Relaxed surfaces of CaF2 (P42/mnm)

Miller indices refer to the conventional cell with roughly a = 5.3 Å, c = 3.5 Å. A slab's termination, or an adsorbate's site, needn't be the most stable one. Unless it was free, the lattice is the bulk crystal's, which may come from another functional.

A (110) slab (8 Ca and 16 F atoms), relaxed in r2SCAN:
24
Lattice="3.561 0 0 0 7.3053 0 0 0 28.7902" pbc="T T F"
F 0 0 7.472
Ca 1.78 0 8.701
F 1.78 2.299 8.872
F 1.78 5.006 8.872
Ca 0 3.653 9.075
F 0 0 10.233
F 0 3.653 11.259
Ca 0 0 12.444
F 1.78 1.415 12.556
F 1.78 5.89 12.556
Ca 1.78 3.653 12.711
F 0 3.653 14.08
F 0 0 14.71
Ca 1.78 0 16.079
F 1.78 2.237 16.234
F 1.78 5.068 16.234
Ca 0 3.653 16.346
F 0 0 17.531
F 0 3.653 18.557
Ca 0 0 19.715
F 1.78 1.354 19.918
F 1.78 5.952 19.918
Ca 1.78 3.653 20.089
F 0 3.653 21.318

A (100) slab (6 Ca and 12 F atoms), relaxed in r2SCAN:
18
Lattice="3.561 0 0 0 5.1656 0 0 0 29.9226" pbc="T T F"
F 0 3.424 7.499
Ca 1.78 2.671 8.485
F 0 1.532 9.436
F 1.78 4.163 10.114
Ca 0 0.027 11.085
F 1.78 1.022 12.075
F 0 3.6 12.674
Ca 1.78 2.609 13.668
F 0 1.615 14.666
F 1.78 4.198 15.257
Ca 0 0.026 16.254
F 1.78 1.017 17.249
F 0 3.605 17.848
Ca 1.78 2.61 18.838
F 0 1.58 19.808
F 1.78 4.114 20.486
Ca 0 0.088 21.438
F 1.78 0.841 22.423

A (210) slab (10 Ca and 20 F atoms), relaxed in r2SCAN with the first 12 atoms held:
30
Lattice="3.561 0 0 0 11.5507 0 0 0 27.1942" pbc="T T F"
Ca 1.78 1.155 11.42
F 1.78 3.286 12.13
F 0 8.53 12.396
Ca 0 4.62 12.575
F 0 0.71 12.754
F 1.78 5.954 13.02
Ca 1.78 8.086 13.73
F 1.78 10.217 14.44
F 0 3.91 14.706
Ca 0 0 14.885
F 0 7.641 15.064
F 1.78 1.334 15.33
F 1.78 1.586 7.58
Ca 0 2.695 8.13
F 1.78 4.214 8.072
F 0 7.418 8.595
Ca 1.78 6.12 9.236
F 0 1.793 10.151
F 0 5.172 10.331
Ca 0 9.114 10.278
F 1.78 10.599 10.47
F 1.78 7.842 10.583
Ca 1.78 3.431 16.125
F 1.78 5.646 16.811
F 0 10.748 16.984
Ca 0 6.923 17.119
F 0 3.116 17.36
F 1.78 8.172 17.785
Ca 1.78 10.341 18.405
F 0 10.2 19.618
